Relaxed structures from a DFT study of BF3 adsorbed on bare Si0.5Ge0.5(100), with buckled dimers (p(2×2))

They can include metastable forms and reference structures, such as a clean host or a free molecule. Learned potentials proposed many of the starting structures, and made any amorphous part.

A slab (BF3Ge28H16Si28), relaxed in r2SCAN+rVV10 with the first 32 atoms held:
76
Lattice="11.0667 0 0 0 11.0667 0 0 0 27" pbc="T T F"
H 3.598 0.842 5.015
H 9.121 0.841 5.006
H 4.704 1.916 5.021
H 10.257 1.954 5.036
H 0.807 3.582 5.037
H 6.372 3.599 5.017
H 1.93 4.685 5.029
H 7.483 4.721 5.046
H 9.133 6.326 5.044
H 3.584 6.371 5
H 4.724 7.489 5.036
H 10.237 7.505 5.044
H 0.831 9.102 5.049
H 6.342 9.119 5.042
H 1.928 10.234 5.017
H 7.467 10.225 5.018
Ge 2.767 0 5.959
Ge 8.3 0 5.959
Si 0 2.767 5.959
Ge 5.533 2.767 5.959
Ge 2.767 5.533 5.959
Si 8.3 5.533 5.959
Si 0 8.3 5.959
Si 5.533 8.3 5.959
Si 1.383 1.383 7.343
Ge 6.917 1.383 7.343
Si 4.15 4.15 7.343
Ge 9.683 4.15 7.343
Si 1.383 6.917 7.343
Si 6.917 6.917 7.343
Ge 4.15 9.683 7.343
Ge 9.683 9.683 7.343
Si 2.711 2.829 8.672
Si 0.044 5.524 8.701
Ge 5.545 5.517 8.723
Ge 2.771 8.253 8.741
Si 8.242 8.326 8.686
Si 5.538 11.063 8.719
Ge 0.008 0.029 8.765
Ge 8.35 2.714 8.786
Ge 4.093 1.408 9.983
Ge 9.644 6.915 9.969
Si 1.416 9.676 10.05
Si 1.353 4.145 10.138
Si 6.954 4.134 10.053
Si 9.734 1.378 10.24
Ge 4.185 6.901 10.228
Ge 6.889 9.687 10.175
Si 8.281 5.538 11.343
Ge 5.541 2.773 11.409
Ge 11.052 8.315 11.392
Si 2.765 11.051 11.356
Si 0.044 2.764 11.577
Ge 2.732 5.49 11.625
Si 5.54 8.308 11.64
Ge 8.343 11.054 11.653
Si 1.488 1.33 12.841
Si 7.022 6.874 12.836
Si 4.061 9.742 12.846
Ge 9.611 4.196 12.865
Ge 6.987 1.526 13.033
Ge 4.069 3.988 13.046
Ge 1.459 7.083 13.019
Si 9.647 9.519 12.984
Si 4.863 0.703 13.648
Si 6.19 4.842 13.65
Si 0.652 10.361 13.612
Si 10.406 6.287 13.66
Ge 8.672 7.805 14.447
Ge 3.118 2.189 14.533
Ge 7.905 3.32 14.547
Ge 2.406 8.884 14.498
F 6.142 9.65 15.791
F 5.623 7.439 15.945
B 6.276 8.489 16.405
F 6.93 8.415 17.537

A slab (BF3Ge28H16Si28), relaxed in r2SCAN+rVV10 with the first 32 atoms held:
76
Lattice="11.0667 0 0 0 11.0667 0 0 0 27" pbc="T T F"
H 3.598 0.842 5.015
H 9.121 0.841 5.006
H 4.704 1.916 5.021
H 10.257 1.954 5.036
H 0.807 3.582 5.037
H 6.372 3.599 5.017
H 1.93 4.685 5.029
H 7.483 4.721 5.046
H 9.133 6.326 5.044
H 3.584 6.371 5
H 4.724 7.489 5.036
H 10.237 7.505 5.044
H 0.831 9.102 5.049
H 6.342 9.119 5.042
H 1.928 10.234 5.017
H 7.467 10.225 5.018
Ge 2.767 0 5.959
Ge 8.3 0 5.959
Si 0 2.767 5.959
Ge 5.533 2.767 5.959
Ge 2.767 5.533 5.959
Si 8.3 5.533 5.959
Si 0 8.3 5.959
Si 5.533 8.3 5.959
Si 1.383 1.383 7.343
Ge 6.917 1.383 7.343
Si 4.15 4.15 7.343
Ge 9.683 4.15 7.343
Si 1.383 6.917 7.343
Si 6.917 6.917 7.343
Ge 4.15 9.683 7.343
Ge 9.683 9.683 7.343
Si 2.71 2.829 8.672
Si 0.042 5.523 8.701
Ge 5.545 5.517 8.724
Ge 2.772 8.253 8.739
Si 8.242 8.326 8.686
Si 5.537 11.064 8.719
Ge 0.007 0.03 8.764
Ge 8.349 2.716 8.787
Ge 4.094 1.41 9.985
Ge 9.643 6.914 9.97
Si 1.42 9.679 10.045
Si 1.351 4.144 10.138
Si 6.955 4.138 10.056
Si 9.732 1.379 10.24
Ge 4.184 6.9 10.229
Ge 6.889 9.687 10.175
Ge 5.546 2.772 11.409
Si 8.279 5.543 11.351
Ge 11.058 8.315 11.38
Si 2.765 11.053 11.357
Si 0.042 2.763 11.579
Ge 2.73 5.489 11.624
Si 5.537 8.31 11.64
Ge 8.344 11.052 11.654
Si 1.482 1.326 12.843
Si 7.01 6.875 12.847
Si 4.057 9.74 12.847
Ge 9.61 4.196 12.87
Ge 6.986 1.522 13.034
Ge 4.062 3.982 13.045
Ge 1.458 7.086 13.012
Si 9.651 9.509 12.969
Si 6.183 4.833 13.644
Si 0.648 10.356 13.615
Si 4.862 0.698 13.651
Si 10.407 6.287 13.66
Ge 8.672 7.803 14.442
Ge 3.115 2.183 14.532
Ge 7.899 3.316 14.546
Ge 2.404 8.88 14.501
F 6.278 9.786 15.809
F 8.285 10.859 15.849
B 7.468 9.958 16.36
F 7.757 9.367 17.493

A slab (BF3Ge28H16Si28), relaxed in r2SCAN+rVV10 with the first 32 atoms held:
76
Lattice="11.0667 0 0 0 11.0667 0 0 0 27" pbc="T T F"
H 3.598 0.842 5.015
H 9.121 0.841 5.006
H 4.704 1.916 5.021
H 10.257 1.954 5.036
H 0.807 3.582 5.037
H 6.372 3.599 5.017
H 1.93 4.685 5.029
H 7.483 4.721 5.046
H 9.133 6.326 5.044
H 3.584 6.371 5
H 4.724 7.489 5.036
H 10.237 7.505 5.044
H 0.831 9.102 5.049
H 6.342 9.119 5.042
H 1.928 10.234 5.017
H 7.467 10.225 5.018
Ge 2.767 0 5.959
Ge 8.3 0 5.959
Si 0 2.767 5.959
Ge 5.533 2.767 5.959
Ge 2.767 5.533 5.959
Si 8.3 5.533 5.959
Si 0 8.3 5.959
Si 5.533 8.3 5.959
Si 1.383 1.383 7.343
Ge 6.917 1.383 7.343
Si 4.15 4.15 7.343
Ge 9.683 4.15 7.343
Si 1.383 6.917 7.343
Si 6.917 6.917 7.343
Ge 4.15 9.683 7.343
Ge 9.683 9.683 7.343
Si 2.71 2.83 8.671
Si 0.041 5.526 8.703
Ge 5.544 5.515 8.724
Ge 2.772 8.251 8.739
Si 8.242 8.327 8.686
Si 5.541 11.062 8.717
Ge 0.008 0.03 8.765
Ge 8.348 2.715 8.788
Ge 4.096 1.405 9.977
Ge 9.639 6.916 9.975
Si 1.415 9.672 10.045
Si 1.351 4.147 10.137
Si 6.951 4.135 10.058
Si 9.733 1.38 10.24
Ge 4.186 6.901 10.229
Ge 6.891 9.687 10.177
Si 2.768 11.048 11.344
Ge 5.535 2.768 11.41
Si 8.275 5.539 11.353
Ge 11.054 8.316 11.393
Si 0.041 2.768 11.576
Ge 2.727 5.496 11.624
Si 5.543 8.307 11.641
Ge 8.349 11.051 11.656
Si 1.486 1.321 12.818
Si 4.059 9.739 12.842
Ge 9.617 4.21 12.865
Si 7.024 6.885 12.857
Ge 7 1.531 13.038
Ge 4.071 3.999 13.042
Ge 1.455 7.085 13.021
Si 9.646 9.51 12.991
Si 4.877 0.695 13.64
Si 6.195 4.846 13.649
Si 0.648 10.362 13.614
Si 10.394 6.309 13.663
Ge 3.128 2.176 14.485
Ge 7.915 3.33 14.544
Ge 8.661 7.821 14.495
Ge 2.404 8.885 14.502
F 0.556 3.984 15.775
F 0.055 1.77 15.953
B 0.684 2.834 16.412
F 1.314 2.784 17.559

A slab (BF3Ge28H16Si28), relaxed in r2SCAN+rVV10 with the first 32 atoms held:
76
Lattice="11.0667 0 0 0 11.0667 0 0 0 27" pbc="T T F"
H 3.598 0.842 5.015
H 9.121 0.841 5.006
H 4.704 1.916 5.021
H 10.257 1.954 5.036
H 0.807 3.582 5.037
H 6.372 3.599 5.017
H 1.93 4.685 5.029
H 7.483 4.721 5.046
H 9.133 6.326 5.044
H 3.584 6.371 5
H 4.724 7.489 5.036
H 10.237 7.505 5.044
H 0.831 9.102 5.049
H 6.342 9.119 5.042
H 1.928 10.234 5.017
H 7.467 10.225 5.018
Ge 2.767 0 5.959
Ge 8.3 0 5.959
Si 0 2.767 5.959
Ge 5.533 2.767 5.959
Ge 2.767 5.533 5.959
Si 8.3 5.533 5.959
Si 0 8.3 5.959
Si 5.533 8.3 5.959
Si 1.383 1.383 7.343
Ge 6.917 1.383 7.343
Si 4.15 4.15 7.343
Ge 9.683 4.15 7.343
Si 1.383 6.917 7.343
Si 6.917 6.917 7.343
Ge 4.15 9.683 7.343
Ge 9.683 9.683 7.343
Si 2.709 2.827 8.676
Si 0.048 5.517 8.7
Ge 5.544 5.517 8.724
Ge 2.767 8.261 8.741
Si 8.246 8.318 8.684
Si 5.536 11.065 8.721
Ge 0.007 0.036 8.76
Ge 8.348 2.72 8.785
Ge 4.096 1.412 9.993
Ge 9.655 6.914 9.966
Si 1.415 9.693 10.048
Si 1.352 4.139 10.149
Si 6.959 4.144 10.058
Si 9.735 1.385 10.233
Ge 4.171 6.893 10.224
Ge 6.889 9.677 10.169
Si 8.317 5.519 11.343
Ge 5.55 2.778 11.413
Ge 0.021 8.299 11.358
Si 2.768 11.055 11.372
Si 0.03 2.763 11.593
Ge 2.72 5.5 11.637
Si 5.525 8.306 11.63
Ge 8.334 11.062 11.632
Si 6.975 6.822 12.804
Si 1.5 1.351 12.86
Ge 9.592 4.188 12.882
Si 9.729 9.576 12.911
Si 4.036 9.708 12.867
Ge 6.964 1.498 13.035
Ge 4.07 3.993 13.048
Ge 1.368 7.065 12.979
Si 0.729 10.364 13.634
Si 4.84 0.674 13.652
Si 6.205 4.778 13.677
Si 10.575 6.025 14.068
Ge 8.793 7.72 14.117
Ge 3.131 2.199 14.536
Ge 2.395 8.804 14.496
Ge 7.919 3.259 14.552
F 10.897 5.627 15.596
B 8.24 8.195 16.047
F 7.265 7.545 16.65
F 8.852 9.145 16.723

A slab (BF3Ge28H16Si28), relaxed in r2SCAN+rVV10 with the first 32 atoms held:
76
Lattice="11.0667 0 0 0 11.0667 0 0 0 27" pbc="T T F"
H 3.598 0.842 5.015
H 9.121 0.841 5.006
H 4.704 1.916 5.021
H 10.257 1.954 5.036
H 0.807 3.582 5.037
H 6.372 3.599 5.017
H 1.93 4.685 5.029
H 7.483 4.721 5.046
H 9.133 6.326 5.044
H 3.584 6.371 5
H 4.724 7.489 5.036
H 10.237 7.505 5.044
H 0.831 9.102 5.049
H 6.342 9.119 5.042
H 1.928 10.234 5.017
H 7.467 10.225 5.018
Ge 2.767 0 5.959
Ge 8.3 0 5.959
Si 0 2.767 5.959
Ge 5.533 2.767 5.959
Ge 2.767 5.533 5.959
Si 8.3 5.533 5.959
Si 0 8.3 5.959
Si 5.533 8.3 5.959
Si 1.383 1.383 7.343
Ge 6.917 1.383 7.343
Si 4.15 4.15 7.343
Ge 9.683 4.15 7.343
Si 1.383 6.917 7.343
Si 6.917 6.917 7.343
Ge 4.15 9.683 7.343
Ge 9.683 9.683 7.343
Si 2.712 2.824 8.671
Si 0.042 5.52 8.699
Ge 5.548 5.514 8.727
Ge 2.767 8.261 8.738
Si 8.247 8.318 8.687
Si 5.54 11.062 8.718
Ge -0.001 0.041 8.762
Ge 8.349 2.718 8.792
Ge 4.099 1.408 9.984
Ge 9.65 6.907 9.975
Si 1.409 9.687 10.037
Si 1.347 4.136 10.133
Si 6.958 4.139 10.069
Ge 4.182 6.907 10.222
Ge 6.901 9.69 10.17
Si 9.729 1.384 10.253
Si 2.737 0.015 11.34
Ge 5.535 2.777 11.415
Si 8.283 5.546 11.371
Ge 11.025 8.346 11.354
Si 0.05 2.765 11.593
Ge 2.737 5.479 11.605
Si 5.555 8.302 11.628
Ge 8.347 11.043 11.666
Si 4.098 9.786 12.797
Si 1.499 1.33 12.85
Ge 9.595 4.171 12.896
Si 7.036 6.903 12.872
Ge 1.348 7.01 12.933
Ge 6.97 1.513 13.038
Si 9.703 9.517 12.958
Ge 4.079 4.007 13.051
Si 4.83 0.752 13.68
Si 6.198 4.862 13.656
Si 10.301 6.289 13.69
Si 0.454 10.612 14.001
Ge 2.27 8.945 14.116
Ge 3.091 2.237 14.538
Ge 8.652 7.881 14.491
Ge 7.878 3.303 14.552
F 0.115 11.033 15.521
B 2.801 8.525 16.066
F 3.793 9.167 16.651
F 2.158 7.621 16.773
